Relaxed structures from a DFT study of interstitial F in amorphous In-Ga oxide (In:Ga = 1:2)

They can include metastable forms and reference structures, such as a clean host or a free molecule. Learned potentials proposed many of the starting structures, and made any amorphous part.

A periodic cell (FGa48In24O108, charge -1), relaxed in r2SCAN:
181
Lattice="12.9683 0 0 0 12.9683 0 0 0 12.9683" pbc="T T T"
O 11.021 10.132 0.104
O 6.533 12.497 0.054
O 6.822 4.835 0.313
In 8.614 5.962 0.305
O 10.307 7.174 0.478
In 10.327 2.999 0.559
O 3.526 11.212 0.561
Ga 4.793 12.513 0.65
Ga 4.438 2.49 0.716
In 3.702 5.834 0.709
O 12.164 4.954 0.777
Ga 1.29 11.676 0.797
O 5.33 8.915 0.95
O 9.289 11.964 0.912
Ga 8.014 0.332 0.975
Ga 0.852 4.203 1.11
O 1.094 9.862 1.071
O 12.438 12.233 1.143
Ga 12.596 1.121 1.163
Ga 7.265 9.126 1.324
O 1.697 0.347 1.465
Ga 11.717 6.599 1.522
O 6.059 2.2 1.645
Ga 7.09 3.733 1.689
Ga 11.035 11.131 1.714
O 8.957 4.113 1.787
O 7.658 7.263 1.759
O 10.88 1.55 1.877
O 3.021 7.532 1.88
O 0.453 2.653 2.029
O 3.317 2.52 2.17
O 2.038 5.111 2.173
O 4.846 5.275 2.346
Ga 4.356 8.604 2.504
O 8.797 9.41 2.497
O 6.549 10.725 2.491
O 4.578 12.965 2.461
O 0.052 7.304 2.6
Ga 2.854 0.841 2.758
Ga 0.468 9.295 2.803
O 7.943 0.478 2.85
O 11.66 9.711 2.892
O 10.441 6.316 2.981
Ga 8.964 7.686 3.145
Ga 1.787 6.796 3.154
In 8.37 11.33 3.315
Ga 5.162 11.441 3.444
O 10.428 11.866 3.396
O 6.952 4.224 3.482
In 3.528 4.12 3.581
Ga 6.132 5.995 3.573
O 3.954 10.097 3.601
O 1.169 10.975 3.582
In 10.236 0.996 3.743
In 6.115 1.371 3.704
O 5.502 7.816 3.719
In 9.027 4.619 3.823
Ga 0.242 2.603 3.876
O 1.669 8.48 4.048
O 12.435 0.99 4.179
O 7.942 6.518 4.296
O 2.529 0.423 4.517
O 9.847 2.891 4.497
O 12.353 4.046 4.603
Ga 11.266 6.615 4.649
O 4.455 2.48 4.716
O 2.42 5.697 4.652
O 1.866 3.04 4.769
Ga 2.337 10.065 4.783
O 5.792 12.492 4.787
O 10.049 8.052 4.892
In 10.944 10.091 4.86
O 5.036 5.347 4.994
In 0.621 12.464 4.957
O 8.91 10.624 5.211
O 7.093 2.207 5.33
Ga 0.9 4.779 5.446
O 12.907 6.477 5.351
O 10.087 5.494 5.632
In 5.349 8.627 5.605
O 9.594 0.488 5.718
Ga 3.012 1.723 5.823
In 5.744 3.652 5.981
O 12.516 9.228 6.043
Ga 8.776 6.852 6.106
O 3.415 9.25 6.063
In 10.834 3.514 6.235
Ga 3.629 6.023 6.235
O 1.573 11.148 6.275
O 11.893 11.773 6.299
O 7.476 8.221 6.434
Ga 8.268 1.508 6.514
Ga 7.909 10.005 6.549
Ga 0.533 7.734 6.608
O 6.104 10.346 6.558
Ga 10.956 0.277 6.923
In 5.445 12.267 6.893
O 11.926 1.861 6.996
O 4.871 7.186 7.009
O 4.345 1.048 7.149
O 0.822 4.028 7.105
O 3.854 4.341 7.055
O 7.645 5.67 7.09
O 2.062 6.692 7.055
O 1.723 1.156 7.239
O 9.105 2.881 7.396
Ga 0.041 10.553 7.396
O 7.344 0.242 7.539
Ga 2.974 9.706 7.773
F 11.446 4.676 7.909
O 9.731 7.612 7.89
Ga 0.482 2.383 8.04
O 6.115 3.192 7.984
O 3.664 11.417 7.992
O 12.593 6.952 8.12
O 1.248 9.099 8.095
O 8.801 10.467 8.086
In 6.603 7.173 8.154
Ga 2.349 12.7 8.353
In 7.917 4.181 8.546
O 10.028 12.964 8.509
In 1.273 5.425 8.588
Ga 4.633 4.478 8.714
Ga 10.844 6.344 8.711
O 11.776 9.727 8.74
Ga 10.018 9.24 8.764
Ga 8.275 12.148 8.768
O 0.76 11.765 8.877
In 5.106 1.518 9.089
O 4 8.94 9.16
O 6.243 11.629 9.172
O 9.543 5.223 9.435
O 5.945 5.637 9.351
O 1.245 3.434 9.548
Ga 0.022 8.332 9.476
O 12.535 1.46 9.608
O 3.182 5.438 9.575
O 6.763 8.71 9.605
Ga 5.424 10.032 9.572
O 3.24 0.479 9.84
Ga 10.883 0.714 9.989
O 4.465 3.197 10.035
O 1.215 7.02 10.276
O 11.518 7.153 10.376
In 3.337 7.351 10.421
O 9.736 2.125 10.476
O 6.491 1.012 10.588
O 7.471 3.697 10.572
Ga 10.191 3.994 10.598
O 9.545 9.204 10.595
Ga 0.06 11.459 10.599
O 12.035 4.177 10.721
O 8.357 12.113 10.664
O 11.322 12.139 10.925
Ga 0.064 2.58 11.012
O 0.159 9.6 11.018
In 2.805 3.787 11.068
Ga 7.821 8.504 11.136
Ga 6.513 12.166 11.112
Ga 7.928 2.062 11.191
O 5.278 10.649 11.342
In 6.163 5.226 11.398
O 7.735 6.76 11.518
Ga 2.558 0.557 11.555
In 12.847 5.838 11.651
O 1.7 2.141 11.844
O 4.552 6.547 11.906
O 2.885 8.801 11.943
O 1.363 12.1 11.853
In 11.057 8.418 11.996
In 9.581 11.109 11.981
O 9.738 4.471 12.263
O 1.613 4.894 12.464
Ga 1.136 8.89 12.484
O 12.062 2.035 12.555
O 7.834 9.642 12.58
O 4.062 0.944 12.659
O 4.224 3.965 12.685
Ga 4.27 9.782 12.658
O 12.899 7.55 12.849
O 8.442 1.803 12.943

A periodic cell (FGa48In24O108, charge -1), relaxed in HSE06:
181
Lattice="12.9683 0 0 0 12.9683 0 0 0 12.9683" pbc="T T T"
O 6.519 12.502 0.035
O 11.018 10.137 0.093
O 6.811 4.859 0.309
In 8.629 5.956 0.316
O 10.323 7.165 0.464
O 3.539 11.212 0.54
In 10.257 2.958 0.551
Ga 4.785 12.518 0.639
Ga 4.414 2.486 0.74
In 3.754 5.822 0.736
O 12.184 4.989 0.774
Ga 1.256 11.693 0.784
O 9.295 11.973 0.88
Ga 7.999 0.311 0.966
O 5.352 8.925 0.963
Ga 0.851 4.218 1.11
O 1.09 9.881 1.052
O 12.421 12.259 1.137
Ga 12.575 1.149 1.157
Ga 7.295 9.127 1.317
O 1.69 0.341 1.474
Ga 11.725 6.61 1.524
O 6.039 2.229 1.669
Ga 7.038 3.781 1.71
O 7.695 7.277 1.744
Ga 11.028 11.142 1.704
O 8.926 4.119 1.781
O 10.867 1.566 1.884
O 3.07 7.51 1.896
O 0.442 2.667 2.029
O 3.307 2.502 2.197
O 2.057 5.112 2.163
O 4.866 5.236 2.377
Ga 4.389 8.598 2.517
O 8.805 9.412 2.51
O 6.566 10.717 2.516
O 4.574 12.953 2.452
O 0.08 7.323 2.568
O 7.913 0.453 2.835
Ga 2.852 0.819 2.764
Ga 0.482 9.298 2.787
O 11.68 9.744 2.9
O 10.451 6.325 2.981
Ga 1.803 6.797 3.145
Ga 8.963 7.683 3.149
In 8.376 11.325 3.326
Ga 5.17 11.442 3.442
O 10.413 11.877 3.377
O 6.966 4.229 3.507
In 3.51 4.103 3.592
Ga 6.121 5.97 3.639
O 3.977 10.087 3.607
O 1.192 10.967 3.567
In 10.254 0.995 3.747
In 6.113 1.364 3.703
In 9.03 4.614 3.81
O 5.497 7.788 3.751
Ga 0.243 2.602 3.877
O 1.679 8.481 4.033
O 12.44 0.987 4.181
O 7.943 6.519 4.298
O 2.504 0.42 4.519
O 9.844 2.889 4.484
O 12.353 4.032 4.622
O 2.414 5.686 4.649
O 4.433 2.462 4.725
Ga 11.251 6.599 4.66
O 1.858 3.036 4.776
Ga 2.345 10.055 4.779
O 5.751 12.509 4.788
O 10.047 8.041 4.894
In 10.948 10.069 4.853
In 0.61 12.437 4.923
O 5.026 5.3 5.027
O 8.935 10.616 5.211
O 7.066 2.191 5.339
O 12.897 6.477 5.344
Ga 0.892 4.78 5.455
O 10.066 5.477 5.613
In 5.348 8.64 5.612
O 9.606 0.501 5.712
Ga 2.993 1.704 5.826
In 5.69 3.592 6.016
O 12.508 9.22 6.043
Ga 8.773 6.849 6.108
O 3.426 9.262 6.068
In 10.818 3.499 6.225
Ga 3.628 6.011 6.244
O 1.558 11.137 6.248
O 11.898 11.775 6.286
O 7.479 8.222 6.444
Ga 8.261 1.495 6.504
Ga 7.923 10 6.542
O 6.127 10.363 6.505
Ga 0.521 7.724 6.613
Ga 10.967 0.277 6.915
In 5.448 12.265 6.895
O 11.924 1.868 7
O 2.057 6.687 7.044
O 4.878 7.185 6.99
O 0.828 4.042 7.116
O 3.849 4.347 7.091
O 7.669 5.691 7.129
O 4.363 1.05 7.16
O 1.74 1.177 7.267
O 9.089 2.876 7.38
Ga 0.047 10.55 7.381
O 7.357 0.21 7.52
Ga 2.976 9.708 7.776
F 11.425 4.692 7.872
O 9.758 7.612 7.888
Ga 0.481 2.402 8.046
O 6.112 3.203 8.008
O 3.65 11.426 7.968
O 12.606 6.943 8.132
In 6.593 7.169 8.147
O 1.251 9.101 8.084
O 8.811 10.457 8.08
Ga 2.349 12.705 8.361
O 10.034 0.001 8.499
In 7.93 4.175 8.54
In 1.291 5.434 8.591
Ga 4.63 4.486 8.744
Ga 10.851 6.344 8.721
O 11.787 9.726 8.73
Ga 10.034 9.236 8.76
Ga 8.286 12.136 8.756
O 0.762 11.772 8.867
In 5.079 1.527 9.102
O 4 8.938 9.168
O 6.241 11.602 9.163
O 9.555 5.21 9.436
O 5.928 5.659 9.361
Ga 0.031 8.337 9.473
O 12.521 1.49 9.61
O 1.231 3.46 9.555
O 3.179 5.448 9.595
O 6.77 8.686 9.609
Ga 5.437 10.008 9.587
O 3.243 0.466 9.851
Ga 10.88 0.727 9.977
O 4.434 3.193 10.04
O 1.224 7.032 10.275
O 11.527 7.168 10.376
In 3.338 7.35 10.443
O 9.725 2.13 10.472
O 6.496 1.001 10.556
O 7.457 3.704 10.56
Ga 10.194 3.996 10.611
O 9.561 9.204 10.591
Ga 0.062 11.467 10.584
O 8.355 12.092 10.648
O 12.028 4.199 10.734
O 11.325 12.149 10.906
Ga 0.05 2.603 11.017
O 0.182 9.618 11
In 2.792 3.795 11.081
Ga 7.843 8.509 11.131
Ga 6.517 12.158 11.094
Ga 7.913 2.068 11.175
O 5.3 10.63 11.345
In 6.205 5.276 11.39
O 7.768 6.771 11.53
Ga 2.55 0.564 11.557
In 12.856 5.854 11.656
O 1.685 2.141 11.826
O 1.352 12.114 11.849
O 4.556 6.533 11.917
In 11.061 8.418 12
O 2.9 8.796 11.957
In 9.596 11.118 11.965
O 9.716 4.447 12.273
O 1.587 4.879 12.45
Ga 1.145 8.909 12.466
O 12.037 2.054 12.556
O 7.852 9.64 12.574
O 4.047 0.954 12.669
O 4.181 3.957 12.718
Ga 4.287 9.778 12.666
O 12.905 7.575 12.824
O 8.42 1.778 12.922
